Relaxed surfaces of CuHg2InS4 (Pmn21)

Miller indices refer to the conventional cell with roughly a = 8.1 Å, b = 7.1 Å, c = 6.7 Å. A slab's termination, or an adsorbate's site, needn't be the most stable one. Unless it was free, the lattice is the bulk crystal's, which may come from another functional.

A (110) slab (4 Cu, 8 Hg, 4 In and 16 S atoms), relaxed in r2SCAN:
32
Lattice="6.6476 0 0 0 10.6858 0 0 0 24.0072" pbc="T T F"
S 2.224 10.099 7.144
S 6.015 7.492 7.507
Hg 3.815 8.385 7.604
Cu 0.19 9.547 7.834
S 2.543 3.132 8.32
S 5.747 0.634 8.725
In 3.235 0.84 8.901
Hg 0.179 2.878 9.033
In 0.015 6.89 9.83
S 2.476 7.082 9.772
Hg 3.254 4.73 10.182
S 5.829 4.612 10.499
S 2.573 10.624 11.148
Hg 6.641 10.608 11.151
Cu 3.26 8.428 11.421
S 5.562 8.353 11.522
S 2.239 3.984 12.485
Cu 6.583 3.91 12.586
Hg 3.317 1.73 12.856
S 5.897 1.713 12.86
S 2.505 7.726 13.508
Hg 6.578 7.608 13.825
S 5.799 5.255 14.235
In 3.339 5.448 14.177
Hg 3.503 9.459 14.974
In 6.559 0.812 15.106
S 2.423 1.018 15.282
S 5.867 9.206 15.687
Cu 3.514 2.791 16.173
Hg 0.492 3.953 16.403
S 2.691 4.845 16.5
S 5.548 2.239 16.863

A (010) slab (4 Cu, 8 Hg, 4 In and 16 S atoms), relaxed in r2SCAN:
32
Lattice="6.6476 0 0 0 8.0223 0 0 0 26.0827" pbc="T T F"
S 6.002 1.905 7.059
S 6.002 6.117 7.059
Hg 3.704 1.933 7.773
Hg 3.704 6.089 7.773
Cu 6.564 0 8.234
In 6.597 4.011 8.228
S 2.227 0 8.482
S 2.436 4.011 8.525
S 5.744 0 10.435
S 5.588 4.011 10.547
Cu 3.285 4.011 10.664
In 3.263 0 10.791
Hg 6.624 2.013 11.767
S 2.557 2.143 11.832
S 2.557 5.879 11.832
Hg 6.624 6.01 11.767
S 5.88 1.868 14.251
Hg 3.301 1.999 14.315
Hg 3.301 6.024 14.315
S 5.88 6.154 14.251
In 6.587 4.011 15.291
Cu 6.609 0 15.418
S 2.264 0 15.535
S 2.42 4.011 15.648
S 5.759 0 17.557
S 5.551 4.011 17.601
Cu 3.24 4.011 17.849
In 3.273 0 17.855
Hg 0.38 2.078 18.309
Hg 0.38 5.944 18.309
S 2.678 2.106 19.024
S 2.678 5.916 19.024

A (100) slab (4 Cu, 8 Hg, 4 In and 16 S atoms), relaxed in r2SCAN with the first 16 atoms held:
32
Lattice="6.6476 0 0 0 7.0589 0 0 0 28.4921" pbc="T T F"
S 5.827 0.987 11.181
In 3.341 1.146 11.181
Cu 0.004 5.915 11.181
S 2.305 5.946 11.181
S 5.94 4.799 13.074
Hg 0.042 2.342 13.196
Hg 3.366 4.717 13.177
S 2.617 2.26 13.3
Cu 3.327 1.144 15.192
S 5.629 1.113 15.192
In 0.018 5.913 15.192
S 2.504 6.072 15.192
S 2.617 2.26 17.085
Hg 0.042 2.342 17.189
Hg 3.366 4.717 17.207
S 5.94 4.799 17.311
S 5.576 1.106 7.047
S 2.47 5.947 6.97
Cu 3.492 0.714 7.712
In 0.202 6.239 7.702
Hg 6.627 2.292 9.03
S 2.578 2.258 9.082
Hg 3.3 4.775 9.057
S 5.873 4.732 9.371
S 5.843 1.007 19.244
In 3.341 1.084 19.174
Cu 0.005 5.889 19.258
S 2.316 5.891 19.253
Hg 0.167 2.876 20.687
Hg 3.714 4.346 20.867
S 2.534 2.213 21.238
S 5.975 5.067 21.279

A (210) slab (6 Cu, 12 Hg, 6 In and 24 S atoms), relaxed in r2SCAN:
48
Lattice="6.6476 0 0 0 16.238 0 0 0 22.7657" pbc="T T F"
S 2.672 4.737 7.13
S 2.317 9.216 7.126
S 2.505 1.16 7.172
S 2.628 13.011 7.161
Hg 3.138 7.024 7.838
Hg 0.4 5.085 7.87
Hg 0.291 13.107 7.929
Cu 0.288 9.011 7.989
In 0.3 1.072 8.084
Hg 3.228 15.236 8.185
Cu 3.277 2.956 8.387
S 5.827 10.914 8.426
S 5.575 3.015 8.521
S 5.806 7.167 8.519
In 3.319 10.993 8.474
S 5.812 15.21 8.674
S 2.491 2.943 10.59
S 2.455 7.275 10.709
S 2.263 15.289 10.696
In 6.635 7.152 10.889
S 2.594 11.005 10.87
Cu 6.609 15.327 10.872
Hg 0.004 11.075 10.955
Hg 6.536 3.023 11.073
Hg 3.212 5.096 11.692
Hg 3.328 13.282 11.811
In 3.311 0.967 11.877
Cu 3.285 9.03 11.893
S 5.918 13.352 11.896
S 5.779 0.844 12.057
S 5.587 9.068 12.069
S 5.815 5.176 12.176
S 2.488 9.147 14.091
S 2.483 0.952 14.247
S 2.251 5.104 14.245
S 2.503 13.443 14.339
In 6.643 13.364 14.292
Cu 6.601 5.163 14.379
Hg 6.551 9.12 14.581
In 3.624 7.047 14.682
Hg 3.614 11.25 14.837
Cu 3.612 15.346 14.777
Hg 6.462 1.095 14.927
Hg 3.724 3.034 14.896
S 5.996 3.382 15.636
S 5.829 6.959 15.594
S 5.952 11.346 15.605
S 5.641 15.141 15.64
